Relaxed crystal structures

Ca2CdTeO6 (P21/c), relaxed in r2SCAN:
{"group": "P2_1/c", "cell": {"a": 5.541, "b": 5.799, "c": 9.643, "beta": 124.37}, "sites": [["Ca", "4e", 0.2279, 0.058, 0.7452], ["Cd", "2a", 0, 0, 0], ["Te", "2d", 0.5, 0, 0.5], ["O", "4e", 0.1656, 0.1772, 0.4503], ["O", "4e", 0.2608, 0.7247, 0.4296], ["O", "4e", 0.3886, 0.0547, 0.2733]]}

Ca2MgTeO6 (P21/c), relaxed in r2SCAN:
{"group": "P2_1/n", "cell": {"a": 5.43, "b": 5.559, "c": 7.731, "beta": 89.86}, "sites": [["Ca", "4e", 0.9884, 0.0487, 0.2487], ["Mg", "2c", 0.5, 0, 0.5], ["Te", "2b", 0.5, 0, 0], ["O", "4e", 0.0884, 0.4715, 0.26], ["O", "4e", 0.6923, 0.2832, 0.0486], ["O", "4e", 0.2148, 0.1961, 0.9563]]}

CaMg2TeO6 (P-1), relaxed in r2SCAN:
{"group": "P-1", "cell": {"a": 6.433, "b": 6.253, "c": 6.052, "alpha": 88.5, "beta": 93.24, "gamma": 89.68}, "sites": [["Te", "1a", 0, 0, 0], ["Te", "1h", 0.5, 0.5, 0.5], ["Ca", "2i", 0.2515, 0.4372, 0.9481], ["Mg", "2i", 0.99, 0.2561, 0.4433], ["Mg", "2i", 0.4354, 0.9427, 0.2536], ["O", "2i", 0.4376, 0.6124, 0.206], ["O", "2i", 0.2039, 0.4751, 0.5526], ["O", "2i", 0.506, 0.208, 0.4167], ["O", "2i", 0.2892, 0.059, 0.9527], ["O", "2i", 0.9728, 0.2848, 0.1057], ["O", "2i", 0.0916, 0.9315, 0.305]]}

Mg2(SeO3)(TeO3) (Pmn21), relaxed in r2SCAN:
{"group": "Pmn2_1", "cell": {"a": 7.668, "b": 5.985, "c": 5.172}, "sites": [["Mg", "4b", 0.2485, 0.7648, 0.5], ["Te", "2a", 0, 0.7471, 0.9802], ["Se", "2a", 0.5, 0.7304, 0.01], ["O", "2a", 0, 0.8103, 0.3379], ["O", "4b", 0.1798, 0.9344, 0.8488], ["O", "2a", 0.5, 0.6881, 0.679], ["O", "4b", 0.3273, 0.569, 0.1249]]}

Ba2(CO3)(TeO3) (P-1), relaxed in r2SCAN:
{"group": "P-1", "cell": {"a": 4.614, "b": 11.206, "c": 7.104, "alpha": 89.86, "beta": 111.47, "gamma": 90.02}, "sites": [["Ba", "2i", 0.347, 0.1345, 0.6923], ["Ba", "2i", 0.3544, 0.6104, 0.7268], ["Te", "2i", 0.0813, 0.134, 0.1416], ["C", "2i", 0.2281, 0.6248, 0.2522], ["O", "2i", 0.4691, 0.1378, 0.1117], ["O", "2i", 0.1538, 0.0058, 0.3224], ["O", "2i", 0.1594, 0.258, 0.3289], ["O", "2i", 0.3744, 0.6235, 0.1283], ["O", "2i", 0.1687, 0.5258, 0.3245], ["O", "2i", 0.155, 0.7246, 0.3132]]}

Ba2(CO3)(TeO3) (Pm), relaxed in r2SCAN:
{"group": "Pm", "cell": {"a": 4.657, "b": 5.595, "c": 7.067, "beta": 112.32}, "sites": [["Ba", "1a", 0.347, 0, 0.7], ["Ba", "1b", 0.6436, 0.5, 0.2864], ["Te", "1a", 0.0724, 0, 0.1404], ["C", "1b", 0.7765, 0.5, 0.7587], ["O", "1a", 0.4609, 0, 0.1149], ["O", "2c", 0.1545, 0.2456, 0.3312], ["O", "1b", 0.6346, 0.5, 0.883], ["O", "2c", 0.8424, 0.2998, 0.6915]]}

SrCa2TeO6 (Pc), relaxed in r2SCAN:
{"group": "Pn", "cell": {"a": 5.679, "b": 5.853, "c": 8.119, "beta": 90.08}, "sites": [["Sr", "2a", 0.99, 0.7919, 0.249], ["Ca", "2a", 0.0162, 0.6951, 0.7542], ["Ca", "2a", 0.5011, 0.7533, 0.5004], ["Te", "2a", 0.5008, 0.7494, -0.0015], ["O", "2a", 0.1081, 0.2167, 0.2735], ["O", "2a", 0.9155, 0.2946, 0.726], ["O", "2a", 0.6705, 0.0257, 0.0576], ["O", "2a", 0.3123, 0.4859, 0.9421], ["O", "2a", 0.2239, 0.9293, 0.95], ["O", "2a", 0.7703, 0.5582, 0.04]]}

SrCa2TeO6 (P-1), relaxed in r2SCAN:
{"group": "P-1", "cell": {"a": 6.646, "b": 6.696, "c": 6.652, "alpha": 91.44, "beta": 92.39, "gamma": 91.1}, "sites": [["Te", "1a", 0, 0, 0], ["Te", "1h", 0.5, 0.5, 0.5], ["Sr", "2i", 0.2454, 0.4378, 0.9386], ["Ca", "2i", 0.9401, 0.2451, 0.44], ["Ca", "2i", 0.4388, 0.9419, 0.25], ["O", "2i", 0.4345, 0.5771, 0.2274], ["O", "2i", 0.2182, 0.4391, 0.5477], ["O", "2i", 0.5577, 0.2229, 0.4255], ["O", "2i", 0.2806, 0.0661, 0.9563], ["O", "2i", 0.9585, 0.2708, 0.0884], ["O", "2i", 0.0775, 0.9454, 0.2786]]}

SrCa2TeO6 (P-1), relaxed in r2SCAN:
{"group": "P-1", "cell": {"a": 5.684, "b": 5.838, "c": 8.137, "alpha": 89.83, "beta": 90.25, "gamma": 89.93}, "sites": [["Sr", "2i", 0.9909, 0.0463, 0.2483], ["Ca", "2i", 0.5142, 0.5474, 0.2505], ["Ca", "1f", 0.5, 0, 0.5], ["Ca", "1c", 0, 0.5, 0], ["Te", "1d", 0.5, 0, 0], ["Te", "1g", 0, 0.5, 0.5], ["O", "2i", 0.1069, 0.4783, 0.2747], ["O", "2i", 0.419, 0.9477, 0.2269], ["O", "2i", 0.6721, 0.2758, 0.0588], ["O", "2i", 0.8179, 0.7693, 0.4479], ["O", "2i", 0.2223, 0.1823, 0.9654], ["O", "2i", 0.2717, 0.6836, 0.5554]]}

SrCa2TeO6 (P21), relaxed in r2SCAN:
{"group": "P2_1", "cell": {"a": 5.674, "b": 5.848, "c": 8.129, "beta": 90.03}, "sites": [["Sr", "2a", 0.7363, 0.042, 1], ["Ca", "2a", 0.7601, 0.944, 0.5037], ["Ca", "2a", 0.2464, -0.0048, 0.2534], ["Te", "2a", 0.2556, -0.0024, 0.7428], ["O", "2a", 0.8329, 0.4676, 0.0277], ["O", "2a", 0.6427, 0.5427, 0.4807], ["O", "2a", 0.4317, 0.2696, 0.7984], ["O", "2a", 0.0782, 0.7246, 0.6867], ["O", "2a", 0.9791, 0.1787, 0.6961], ["O", "2a", 0.5302, 0.8137, 0.7855]]}
